Relaxed structures: Cs2PbCl2At2

In Cs2PbCl2At2 at 1.5 GPa, every Cl atom was replaced by F, Br or I. Each began in the structure of Cs2PbCl2At2, and the atoms and the lattice relaxed at 1.5 GPa within its symmetry.

Cs2PbCl2At2 (I4/mmm), at 1.5 GPa, relaxed in rev-vdW-DF2 (VASP):
{"group": "I4/mmm", "cell": {"a": 5.565, "c": 18.55}, "sites": [["At", "4e", 0, 0, 0.1748], ["Cl", "4c", 0, 0.5, 0], ["Cs", "4e", 0, 0, 0.3759], ["Pb", "2a", 0, 0, 0]]}

Cs2PbCl2At2 (I4/mmm), at 1.5 GPa, relaxed in r2SCAN+SOC (our DFT code):
{"group": "I4/mmm", "cell": {"a": 5.612, "c": 18.72}, "sites": [["At", "4e", 0, 0, 0.174], ["Cl", "4c", 0, 0.5, 0], ["Cs", "4e", 0, 0, 0.3761], ["Pb", "2a", 0, 0, 0]]}

Cs2PbCl2At2 (I4/mmm), at 1.5 GPa, relaxed in HISS (our DFT code):
{"group": "I4/mmm", "cell": {"a": 5.583, "c": 18.712}, "sites": [["At", "4e", 0, 0, 0.1728], ["Cl", "4c", 0, 0.5, 0], ["Cs", "4e", 0, 0, 0.3742], ["Pb", "2a", 0, 0, 0]]}

Cs2PbF2At2 (I4/mmm), at 1.5 GPa, relaxed in r2SCAN (our DFT code):
{"group": "I4/mmm", "cell": {"a": 5.022, "c": 18.46}, "sites": [["At", "4e", 0, 0, 0.1785], ["Cs", "4e", 0, 0, 0.3914], ["F", "4c", 0, 0.5, 0], ["Pb", "2a", 0, 0, 0]]}

Cs2PbF2At2 (I4/mmm), at 1.5 GPa, relaxed in PBEsol (our DFT code):
{"group": "I4/mmm", "cell": {"a": 4.959, "c": 18.151}, "sites": [["At", "4e", 0, 0, 0.18], ["Cs", "4e", 0, 0, 0.3902], ["F", "4c", 0, 0.5, 0], ["Pb", "2a", 0, 0, 0]]}

Cs2PbF2At2 (I4/mmm), at 1.5 GPa, relaxed in r2SCAN+SOC (our DFT code):
{"group": "I4/mmm", "cell": {"a": 5.029, "c": 18.435}, "sites": [["At", "4e", 0, 0, 0.1792], ["Cs", "4e", 0, 0, 0.3928], ["F", "4c", 0, 0.5, 0], ["Pb", "2a", 0, 0, 0]]}

Cs2PbF2At2 (I4/mmm), at 1.5 GPa, relaxed in HISS (our DFT code):
{"group": "I4/mmm", "cell": {"a": 5.012, "c": 18.448}, "sites": [["At", "4e", 0, 0, 0.178], ["Cs", "4e", 0, 0, 0.3892], ["F", "4c", 0, 0.5, 0], ["Pb", "2a", 0, 0, 0]]}

Cs2PbF2At2 (I4/mmm), at 1.5 GPa, relaxed in HSE06 (our DFT code):
{"group": "I4/mmm", "cell": {"a": 5.037, "c": 18.604}, "sites": [["At", "4e", 0, 0, 0.1773], ["Cs", "4e", 0, 0, 0.3889], ["F", "4c", 0, 0.5, 0], ["Pb", "2a", 0, 0, 0]]}

Cs2PbF2At2 (I4/mmm), at 1.5 GPa, relaxed in LDA (CP2K):
{"group": "I4/mmm", "cell": {"a": 4.884, "c": 17.912}, "sites": [["At", "4e", 0, 0, 0.1804], ["Cs", "4e", 0, 0, 0.3923], ["F", "4c", 0, 0.5, 0], ["Pb", "2a", 0, 0, 0]]}

Cs2PbBr2At2 (I4/mmm), at 1.5 GPa, relaxed in r2SCAN (our DFT code) (doubtful: two programs disagree under PBEsol):
{"group": "I4/mmm", "cell": {"a": 5.802, "c": 18.879}, "sites": [["At", "4e", 0, 0, 0.172], ["Br", "4c", 0, 0.5, 0], ["Cs", "4e", 0, 0, 0.3709], ["Pb", "2a", 0, 0, 0]]}

Cs2PbBr2At2 (I4/mmm), at 1.5 GPa, relaxed in PBEsol (our DFT code) (doubtful: two programs disagree under PBEsol):
{"group": "I4/mmm", "cell": {"a": 5.736, "c": 18.483}, "sites": [["At", "4e", 0, 0, 0.1733], ["Br", "4c", 0, 0.5, 0], ["Cs", "4e", 0, 0, 0.372], ["Pb", "2a", 0, 0, 0]]}

Cs2PbBr2At2 (I4/mmm), at 1.5 GPa, relaxed in r2SCAN+SOC (our DFT code):
{"group": "I4/mmm", "cell": {"a": 5.813, "c": 18.825}, "sites": [["At", "4e", 0, 0, 0.1728], ["Br", "4c", 0, 0.5, 0], ["Cs", "4e", 0, 0, 0.3723], ["Pb", "2a", 0, 0, 0]]}

Cs2PbBr2At2 (I4/mmm), at 1.5 GPa, relaxed in HISS (our DFT code):
{"group": "I4/mmm", "cell": {"a": 5.783, "c": 18.834}, "sites": [["At", "4e", 0, 0, 0.1715], ["Br", "4c", 0, 0.5, 0], ["Cs", "4e", 0, 0, 0.3701], ["Pb", "2a", 0, 0, 0]]}

Cs2PbBr2At2 (I4/mmm), at 1.5 GPa, relaxed in HSE06 (our DFT code):
{"group": "I4/mmm", "cell": {"a": 5.808, "c": 18.95}, "sites": [["At", "4e", 0, 0, 0.1712], ["Br", "4c", 0, 0.5, 0], ["Cs", "4e", 0, 0, 0.3695], ["Pb", "2a", 0, 0, 0]]}

Cs2PbBr2At2 (I4/mmm), at 1.5 GPa, relaxed in LDA (CP2K):
{"group": "I4/mmm", "cell": {"a": 5.644, "c": 18.302}, "sites": [["At", "4e", 0, 0, 0.1731], ["Br", "4c", 0, 0.5, 0], ["Cs", "4e", 0, 0, 0.3721], ["Pb", "2a", 0, 0, 0]]}

Cs2PbI2At2 (I4/mmm), at 1.5 GPa, relaxed in r2SCAN (our DFT code) (doubtful: two programs disagree under PBEsol):
{"group": "I4/mmm", "cell": {"a": 6.129, "c": 18.991}, "sites": [["At", "4e", 0, 0, 0.1707], ["Cs", "4e", 0, 0, 0.3664], ["I", "4c", 0, 0.5, 0], ["Pb", "2a", 0, 0, 0]]}

Cs2PbI2At2 (I4/mmm), at 1.5 GPa, relaxed in PBEsol (our DFT code) (doubtful: two programs disagree under PBEsol):
{"group": "I4/mmm", "cell": {"a": 6.054, "c": 18.538}, "sites": [["At", "4e", 0, 0, 0.1721], ["Cs", "4e", 0, 0, 0.3684], ["I", "4c", 0, 0.5, 0], ["Pb", "2a", 0, 0, 0]]}

Cs2PbI2At2 (I4/mmm), at 1.5 GPa, relaxed in rev-vdW-DF2 (VASP):
{"group": "I4/mmm", "cell": {"a": 6.084, "c": 18.778}, "sites": [["At", "4e", 0, 0, 0.1721], ["Cs", "4e", 0, 0, 0.3677], ["I", "4c", 0, 0.5, 0], ["Pb", "2a", 0, 0, 0]]}

Cs2PbI2At2 (I4/mmm), at 1.5 GPa, relaxed in r2SCAN+SOC (our DFT code):
{"group": "I4/mmm", "cell": {"a": 6.137, "c": 18.957}, "sites": [["At", "4e", 0, 0, 0.1714], ["Cs", "4e", 0, 0, 0.3676], ["I", "4c", 0, 0.5, 0], ["Pb", "2a", 0, 0, 0]]}

Cs2PbI2At2 (I4/mmm), at 1.5 GPa, relaxed in HISS (our DFT code):
{"group": "I4/mmm", "cell": {"a": 6.103, "c": 18.919}, "sites": [["At", "4e", 0, 0, 0.1703], ["Cs", "4e", 0, 0, 0.3659], ["I", "4c", 0, 0.5, 0], ["Pb", "2a", 0, 0, 0]]}

Cs2PbI2At2 (I4/mmm), at 1.5 GPa, relaxed in HSE06 (our DFT code):
{"group": "I4/mmm", "cell": {"a": 6.126, "c": 19.013}, "sites": [["At", "4e", 0, 0, 0.1702], ["Cs", "4e", 0, 0, 0.3655], ["I", "4c", 0, 0.5, 0], ["Pb", "2a", 0, 0, 0]]}

Cs2PbI2At2 (I4/mmm), at 1.5 GPa, relaxed in LDA (CP2K):
{"group": "I4/mmm", "cell": {"a": 5.958, "c": 18.415}, "sites": [["At", "4e", 0, 0, 0.1717], ["Cs", "4e", 0, 0, 0.3678], ["I", "4c", 0, 0.5, 0], ["Pb", "2a", 0, 0, 0]]}
